Relaxed structures from a DFT study of Hf(NEtMe)4 adsorbed on amorphous InGaZnO4 with 6.9 OH per nm²

They can include metastable forms and reference structures, such as a clean host or a free molecule. Learned potentials proposed many of the starting structures, and made any amorphous part.

A slab (C12Ga24H60HfIn24N4O110Zn24), relaxed in r2SCAN+rVV10 with the first 98 atoms held:
259
Lattice="15.4868 0 0 -0.1021 15.0352 0 0 0 36" pbc="T T F"
H 13.029 4.179 5.038
H 4.184 5.554 5
H 5.234 11.696 5.038
H 11.877 13.072 5
O 13.683 4.069 5.732
H 7.177 4.803 5.737
O 5.889 11.587 5.732
H 14.87 12.321 5.737
O 4.207 5.426 5.95
O 11.899 12.943 5.95
O 13.053 0.759 6.05
O 5.259 8.277 6.05
H 0.749 6.621 6.134
H 8.441 14.139 6.134
O 7.815 4.482 6.381
O 0.02 12 6.381
H 9.416 5.014 6.561
H 1.622 12.531 6.561
Zn 7.619 2.545 6.902
Zn 15.311 10.063 6.902
O 5.814 2.281 7.016
Zn 14.177 5.475 7.03
O 0.263 6.619 6.963
O 13.507 9.799 7.016
Zn 6.383 12.993 7.03
O 7.955 14.137 6.963
In 13.474 2.422 7.124
Zn 4.81 3.884 7.088
Ga 4.793 6.894 7.071
In 5.679 9.94 7.124
Zn 12.502 11.401 7.088
Ga 12.486 14.412 7.071
O 10.194 4.968 7.162
O 2.399 12.485 7.162
O 9.234 1.816 7.442
O 1.44 9.334 7.442
O 5.685 5.521 8.051
O 12.799 6.346 8.114
O 13.377 13.039 8.051
O 5.005 13.863 8.114
O 3.44 1.095 8.243
Ga 9.948 3.357 8.173
Zn 7.566 5.383 8.236
O 11.132 8.613 8.243
Ga 2.154 10.875 8.173
Zn 15.258 12.901 8.236
O 14.334 3.949 8.269
O 6.54 11.467 8.269
O 11.721 3.012 8.376
O 3.424 4.023 8.447
H 2.582 4.517 8.396
In 10.544 6.698 8.402
O 3.55 7.158 8.45
O 3.927 10.53 8.376
O 11.116 11.54 8.447
H 10.275 12.035 8.396
In 2.75 14.216 8.402
O 11.243 14.675 8.45
In 5.529 0.868 8.578
In 1.426 7.387 8.645
In 13.221 8.385 8.578
In 9.118 14.905 8.645
O 13.867 1.059 8.787
O 6.073 8.577 8.787
O 8.496 6.919 8.881
O 0.701 14.437 8.881
O 8.463 3.826 9.243
O 0.668 11.343 9.243
O 7.379 0.467 9.582
In 12.734 4.636 9.6
O 1.461 5.46 9.619
O 15.071 7.985 9.582
In 4.939 12.153 9.6
O 9.153 12.978 9.619
Ga 15.463 0.855 9.681
O 1.015 2.371 9.734
Zn 0.083 4.048 9.749
Ga 7.668 8.373 9.681
O 8.707 9.889 9.734
Zn 7.775 11.566 9.749
In 12.019 1.399 9.783
In 4.501 5.53 9.838
In 4.225 8.917 9.783
In 12.194 13.047 9.838
In 3.087 2.375 9.89
In 10.779 9.893 9.89
O 10.985 5.633 10.12
O 3.19 13.151 10.12
O 5.166 2.21 10.183
O 12.858 9.728 10.183
O 9.916 1.225 10.385
Zn 8.12 2.108 10.381
O 2.121 8.743 10.385
Zn 0.326 9.626 10.381
Zn 7.973 4.783 10.968
O 14.294 5.046 10.964
Zn 0.179 12.3 10.968
O 6.499 12.564 10.964
O 6.313 5.732 10.882
O 14.001 13.256 10.877
O 12.471 2.998 10.972
O 4.69 10.521 10.972
O 2.755 0.632 11.129
O 10.427 8.135 11.103
O 3.535 4.282 11.211
O 11.236 11.804 11.204
Zn 14.947 6.875 11.29
Zn 7.139 14.38 11.264
Ga 1.909 5.078 11.435
O 4.295 7.418 11.434
Ga 9.61 12.594 11.429
O 15.101 0.829 11.531
O 7.307 8.372 11.522
O 11.968 14.936 11.481
O 7.461 2.974 11.905
Ga 10.598 6.362 11.864
O 15.137 10.5 11.903
Ga 2.82 13.884 11.879
Ga 10.342 0.502 12.046
Ga 6.089 7.106 12.086
Ga 2.571 8.002 12.091
Ga 13.773 14.607 12.103
O 0.907 3.709 12.186
O 1.34 6.645 12.214
O 8.625 11.226 12.19
O 9.036 14.165 12.201
In 5.438 2.292 12.285
O 9.218 5.142 12.325
In 13.105 9.847 12.28
O 1.422 12.676 12.319
In 9.157 9.132 12.441
In 1.458 1.621 12.452
In 13.252 3.865 12.609
In 5.447 11.401 12.611
O 6.32 0.356 12.668
O 13.941 7.881 12.652
O 12.036 5.608 12.871
O 4.28 13.184 12.908
Zn 1.133 10.877 13.145
O 10.145 1.848 13.248
Zn 8.922 3.347 13.173
O 2.417 9.467 13.178
O 3.522 2.232 13.534
O 9.807 7.347 13.46
O 11.188 9.803 13.491
O 1.964 14.858 13.458
Ga 13.341 6.563 13.749
O 6.675 6.947 13.828
O 13.155 11.422 13.785
Ga 5.661 14.072 13.8
O 5.536 3.788 13.855
O 14.223 14.421 13.879
O 12.999 2.305 14.02
Ga 0.562 4.089 13.991
O 14.455 5.029 14.02
Ga 8.331 11.636 13.99
O 6.691 12.49 13.997
O 5.255 9.886 14.066
H 8.257 15.026 14.105
Zn 8.522 6.095 14.205
H 14.005 11.562 14.249
Zn 0.659 13.637 14.208
H 6.393 3.919 14.316
O 0.628 2.27 14.411
O 3.703 7.384 14.408
O 8.398 9.815 14.446
O 9.944 12.384 14.509
O 2.174 4.707 14.556
Ga 3.623 9.224 14.563
Zn 14.514 1.308 14.704
Ga 11.342 1.827 14.668
Zn 6.77 8.874 14.734
Ga 11.512 11.274 14.734
O 0.329 11.764 14.714
Ga 3.86 3.695 14.758
O 8.133 4.236 14.751
O 8.204 14.757 15.031
O 11.362 0.032 15.129
In 2.925 0.74 15.082
In 10.552 8.359 15.093
Zn 5.434 6.448 15.216
O 12.48 7.271 15.252
O 4.792 14.814 15.294
Zn 12.972 14.055 15.39
H 8.637 3.953 15.528
Ga 2.717 6.221 15.476
Ga 9.803 13.992 15.526
H 0.71 11.495 15.558
H 5.493 0.332 15.811
O 10.643 2.984 15.885
O 4.239 5.178 15.932
H 11.216 3.745 16.018
O 9.194 7.032 16.01
H 13.03 7.492 16.012
O 1.428 14.512 16.024
O 2.849 9.784 16.111
O 12.111 12.526 16.12
O 3.664 2.387 16.184
O 11.124 10.041 16.191
O 6.312 7.847 16.337
O 14.24 0.308 16.366
O 1.495 6.99 16.529
H 0.69 14.906 16.512
H 8.484 7.374 16.569
H 14.333 9.743 16.588
H 3.348 10.469 16.563
H 8.868 11.409 16.639
H 1.731 7.92 16.653
H 14.189 11.495 16.671
H 7.608 12.676 16.684
H 11.886 10.045 16.916
H 3.345 2.734 17.021
H 5.786 8.252 17.032
H 13.812 0.754 17.101
H 8.25 0.769 17.156
C 8.495 12.274 17.194
C 14.175 10.59 17.274
N 9.56 13.302 17.34
H 9.95 1.101 17.452
H 13.881 7.85 17.803
H 11.855 0.121 17.875
C 9.043 0.69 17.9
H 12.091 7.809 17.912
N 12.925 10.502 18.027
H 15.042 10.614 17.951
H 9.756 9.562 18.057
Hf 11.568 12.192 18.076
H 8.195 11.911 18.177
C 9.114 14.293 18.377
C 13.018 8.018 18.455
H 8.792 1.329 18.75
H 8.164 13.945 18.79
C 12.311 0.012 18.864
H 13.257 0.578 18.875
C 13.007 9.435 19.025
C 9.63 9.87 19.096
N 12.438 13.659 19.206
H 9.823 14.271 19.211
H 13.09 7.284 19.261
H 8.549 9.964 19.287
N 10.33 11.113 19.349
H 11.647 0.518 19.583
H 13.92 9.569 19.625
H 9.985 9.042 19.726
H 12.163 9.537 19.707
H 14.368 11.85 20.043
H 14.015 14.274 20.428
C 13.159 13.583 20.467
C 9.935 11.693 20.628
H 8.864 11.969 20.6
H 12.841 11.475 20.842
C 13.66 12.194 20.798
H 10.486 12.628 20.776
H 12.516 13.951 21.285
H 9.522 9.91 21.815
C 10.158 10.795 21.845
H 14.161 12.195 21.768
H 11.196 10.463 21.908
H 9.92 11.341 22.761

A slab (C12Ga24H60HfIn24N4O110Zn24), relaxed in r2SCAN+rVV10 with the first 98 atoms held:
259
Lattice="15.4868 0 0 -0.1021 15.0352 0 0 0 36" pbc="T T F"
H 13.029 4.179 5.038
H 4.184 5.554 5
H 5.234 11.696 5.038
H 11.877 13.072 5
O 13.683 4.069 5.732
H 7.177 4.803 5.737
O 5.889 11.587 5.732
H 14.87 12.321 5.737
O 4.207 5.426 5.95
O 11.899 12.943 5.95
O 13.053 0.759 6.05
O 5.259 8.277 6.05
H 0.749 6.621 6.134
H 8.441 14.139 6.134
O 7.815 4.482 6.381
O 0.02 12 6.381
H 9.416 5.014 6.561
H 1.622 12.531 6.561
Zn 7.619 2.545 6.902
Zn 15.311 10.063 6.902
O 5.814 2.281 7.016
Zn 14.177 5.475 7.03
O 0.263 6.619 6.963
O 13.507 9.799 7.016
Zn 6.383 12.993 7.03
O 7.955 14.137 6.963
In 13.474 2.422 7.124
Zn 4.81 3.884 7.088
Ga 4.793 6.894 7.071
In 5.679 9.94 7.124
Zn 12.502 11.401 7.088
Ga 12.486 14.412 7.071
O 10.194 4.968 7.162
O 2.399 12.485 7.162
O 9.234 1.816 7.442
O 1.44 9.334 7.442
O 5.685 5.521 8.051
O 12.799 6.346 8.114
O 13.377 13.039 8.051
O 5.005 13.863 8.114
O 3.44 1.095 8.243
Ga 9.948 3.357 8.173
Zn 7.566 5.383 8.236
O 11.132 8.613 8.243
Ga 2.154 10.875 8.173
Zn 15.258 12.901 8.236
O 14.334 3.949 8.269
O 6.54 11.467 8.269
O 11.721 3.012 8.376
O 3.424 4.023 8.447
H 2.582 4.517 8.396
In 10.544 6.698 8.402
O 3.55 7.158 8.45
O 3.927 10.53 8.376
O 11.116 11.54 8.447
H 10.275 12.035 8.396
In 2.75 14.216 8.402
O 11.243 14.675 8.45
In 5.529 0.868 8.578
In 1.426 7.387 8.645
In 13.221 8.385 8.578
In 9.118 14.905 8.645
O 13.867 1.059 8.787
O 6.073 8.577 8.787
O 8.496 6.919 8.881
O 0.701 14.437 8.881
O 8.463 3.826 9.243
O 0.668 11.343 9.243
O 7.379 0.467 9.582
In 12.734 4.636 9.6
O 1.461 5.46 9.619
O 15.071 7.985 9.582
In 4.939 12.153 9.6
O 9.153 12.978 9.619
Ga 15.463 0.855 9.681
O 1.015 2.371 9.734
Zn 0.083 4.048 9.749
Ga 7.668 8.373 9.681
O 8.707 9.889 9.734
Zn 7.775 11.566 9.749
In 12.019 1.399 9.783
In 4.501 5.53 9.838
In 4.225 8.917 9.783
In 12.194 13.047 9.838
In 3.087 2.375 9.89
In 10.779 9.893 9.89
O 10.985 5.633 10.12
O 3.19 13.151 10.12
O 5.166 2.21 10.183
O 12.858 9.728 10.183
O 9.916 1.225 10.385
Zn 8.12 2.108 10.381
O 2.121 8.743 10.385
Zn 0.326 9.626 10.381
Zn 7.973 4.783 10.968
O 14.294 5.046 10.964
Zn 0.179 12.3 10.968
O 6.499 12.564 10.964
O 6.311 5.729 10.883
O 14.002 13.253 10.876
O 12.477 2.995 10.976
O 4.691 10.522 10.972
O 2.753 0.635 11.131
O 10.425 8.136 11.1
O 3.537 4.283 11.212
O 11.235 11.803 11.205
Zn 14.943 6.873 11.288
Zn 7.144 14.38 11.266
Ga 1.91 5.08 11.434
O 4.294 7.419 11.436
Ga 9.611 12.595 11.43
O 15.1 0.83 11.529
O 7.304 8.37 11.521
O 11.971 14.935 11.478
O 7.461 2.974 11.906
Ga 10.598 6.365 11.861
O 15.139 10.501 11.903
Ga 2.817 13.886 11.877
Ga 10.349 0.506 12.047
Ga 6.087 7.104 12.086
Ga 2.569 8.003 12.091
Ga 13.774 14.604 12.1
O 0.912 3.711 12.186
O 1.34 6.646 12.215
O 8.622 11.223 12.183
O 9.042 14.168 12.204
In 5.437 2.295 12.284
O 9.218 5.147 12.32
In 13.108 9.85 12.279
O 1.421 12.677 12.32
In 9.153 9.128 12.437
In 1.452 1.623 12.454
In 13.229 3.866 12.623
O 13.933 7.884 12.644
In 5.447 11.404 12.611
O 6.323 0.36 12.668
O 12.036 5.615 12.865
O 4.279 13.185 12.906
Zn 1.131 10.878 13.149
O 10.162 1.865 13.238
Zn 8.926 3.352 13.165
O 2.417 9.469 13.18
O 3.522 2.232 13.537
O 9.805 7.351 13.457
O 11.2 9.793 13.496
O 1.965 14.86 13.458
Ga 13.344 6.57 13.747
O 6.673 6.944 13.828
O 13.152 11.438 13.776
Ga 5.656 14.076 13.794
O 5.542 3.78 13.866
O 14.229 14.43 13.874
Ga 0.557 4.094 13.988
O 14.45 5.033 14.017
Ga 8.321 11.62 13.982
O 6.697 12.502 14
H 8.389 0.092 14.118
O 12.961 2.335 14.068
O 5.255 9.89 14.066
Zn 8.524 6.102 14.203
H 14.003 11.562 14.243
Zn 0.659 13.641 14.208
H 6.395 3.91 14.33
O 0.607 2.273 14.402
O 3.701 7.384 14.414
O 8.391 9.806 14.439
O 9.937 12.362 14.494
O 2.17 4.704 14.563
Ga 3.623 9.225 14.566
Zn 14.486 1.323 14.711
Ga 11.32 1.798 14.694
Zn 6.765 8.868 14.736
Ga 11.515 11.267 14.733
O 0.315 11.768 14.711
Ga 3.857 3.692 14.762
O 8.176 4.242 14.76
O 8.253 14.844 15.04
In 2.926 0.736 15.083
In 10.566 8.354 15.089
O 11.278 15.018 15.076
Zn 5.432 6.447 15.218
O 12.534 7.348 15.247
O 4.791 14.807 15.295
Zn 12.989 14.031 15.379
H 8.723 3.998 15.521
Ga 2.717 6.218 15.482
Ga 9.812 13.969 15.486
H 0.678 11.496 15.561
H 5.487 0.312 15.83
O 4.241 5.174 15.931
O 10.575 2.806 16.014
O 9.207 7.037 16.013
O 1.431 14.508 16.025
H 12.727 6.928 16.091
O 2.857 9.786 16.115
O 12.109 12.516 16.121
O 3.66 2.383 16.189
O 11.1 10.048 16.195
O 6.307 7.846 16.339
O 14.248 0.294 16.359
H 9.986 2.251 16.535
H 0.686 14.905 16.502
O 1.505 6.973 16.553
H 8.507 7.384 16.58
H 3.345 10.488 16.553
H 7.623 12.609 16.64
H 1.723 7.907 16.672
H 14.321 9.71 16.655
H 14.182 11.468 16.689
H 8.9 11.373 16.752
H 11.859 10.032 16.905
H 3.332 2.729 17.023
H 5.776 8.251 17.029
H 7.619 0.261 17.094
H 13.833 0.729 17.107
C 8.496 12.275 17.217
C 14.165 10.577 17.314
N 9.544 13.323 17.302
H 11.93 0.137 17.837
H 13.749 7.844 17.788
H 11.972 7.846 17.981
H 15.027 10.622 17.997
H 9.766 9.558 18.067
N 12.911 10.51 18.065
Hf 11.559 12.186 18.076
C 7.674 14.898 18.097
H 9.886 0.184 18.161
H 8.159 12.002 18.218
H 6.928 14.127 18.29
C 9.1 14.376 18.256
C 12.927 8.023 18.486
C 12.332 0.025 18.849
H 7.616 0.662 18.824
H 13.296 0.557 18.899
C 12.975 9.438 19.06
C 9.608 9.883 19.096
N 12.398 13.667 19.212
H 13.012 7.287 19.288
H 8.52 9.983 19.25
H 9.221 13.987 19.275
N 10.302 11.13 19.352
H 11.655 0.556 19.535
H 13.902 9.542 19.643
H 9.943 9.067 19.751
H 12.147 9.566 19.757
H 14.302 11.859 20.128
C 13.071 13.588 20.501
H 13.929 14.278 20.493
C 9.891 11.708 20.626
H 8.819 11.982 20.587
H 10.439 12.644 20.78
H 12.746 11.479 20.863
C 13.563 12.201 20.853
H 12.399 13.958 21.295
H 9.452 9.931 21.813
C 10.095 10.811 21.847
H 14.022 12.205 21.843
H 11.13 10.47 21.921
H 9.853 11.361 22.758

The free adsorbate (C12H32HfN4), relaxed in r2SCAN+rVV10:
49
C12H32HfN4
Hf -0.11 -0.038 -0.13
C 3.755 -1.037 -0.936
C 2.913 -0.338 0.129
N 1.852 0.502 -0.396
C 2.343 1.7 -1.042
H 3.121 -1.64 -1.588
H 4.287 -0.315 -1.558
H 4.501 -1.689 -0.475
H 3.577 0.257 0.779
H 2.465 -1.098 0.785
H 1.509 2.349 -1.321
H 2.999 2.277 -0.371
H 2.916 1.495 -1.957
C 1.158 0.739 3.533
C -0.074 0.903 2.648
N -0.422 -0.272 1.862
C -0.891 -1.391 2.647
H 2.025 0.475 2.925
H 1.011 -0.044 4.279
H 1.378 1.667 4.065
H -0.935 1.206 3.266
H 0.106 1.742 1.958
H -0.118 -1.804 3.31
H -1.219 -2.194 1.985
H -1.744 -1.106 3.281
C -1.842 3.777 -0.161
C -2.27 2.312 -0.192
N -1.314 1.43 -0.832
C -1.189 1.617 -2.265
H -0.882 3.882 0.349
H -2.581 4.381 0.368
H -1.739 4.189 -1.166
H -2.419 1.959 0.833
H -3.246 2.231 -0.696
H -0.501 0.871 -2.689
H -0.788 2.601 -2.543
H -2.153 1.49 -2.78
C -2.73 -3.031 -1.259
C -1.711 -2.068 -1.863
N -0.556 -1.818 -1.017
C 0.33 -2.96 -0.91
H -3.586 -3.152 -1.926
H -3.091 -2.648 -0.302
H -2.301 -4.019 -1.091
H -2.208 -1.112 -2.06
H -1.382 -2.457 -2.841
H 0.68 -3.299 -1.897
H -0.141 -3.818 -0.413
H 1.217 -2.704 -0.322
